Relaxed structures: CdSnPAs

In CdSnPAs, every Cd atom was replaced by Mg or Zn. Each began in the structure of CdSnPAs, and the atoms and the lattice relaxed within its symmetry.

ZnSnPAs (I212121), relaxed in r2SCAN:
{"group": "I2_12_12_1", "cell": {"a": 5.74, "b": 5.764, "c": 11.557}, "sites": [["As", "4a", 0.221, 0, 0.75], ["P", "4b", 0.25, 0.4832, 0.5], ["Sn", "4c", 0, 0.25, 0.1236], ["Zn", "4c", 0, 0.25, 0.6164]]}

MgSnPAs (I212121), held on the lattice of CdSnPAs, relaxed in r2SCAN:
{"group": "I2_12_12_1", "cell": {"a": 6.0, "b": 6.062, "c": 11.828}, "sites": [["As", "4a", 0.2459, 0, 0.75], ["Mg", "4c", 0, 0.25, 0.6175], ["P", "4b", 0.25, 0.4909, 0], ["Sn", "4c", 0, 0.25, 0.1232]]}

MgSnPAs (I212121), held on the lattice of CdSnPAs, relaxed in PBEsol:
{"group": "I2_12_12_1", "cell": {"a": 5.954, "b": 6.022, "c": 11.8}, "sites": [["As", "4a", 0.2433, 0, 0.75], ["Mg", "4c", 0, 0.25, 0.6162], ["P", "4b", 0.25, 0.4908, 0], ["Sn", "4c", 0, 0.25, 0.1236]]}
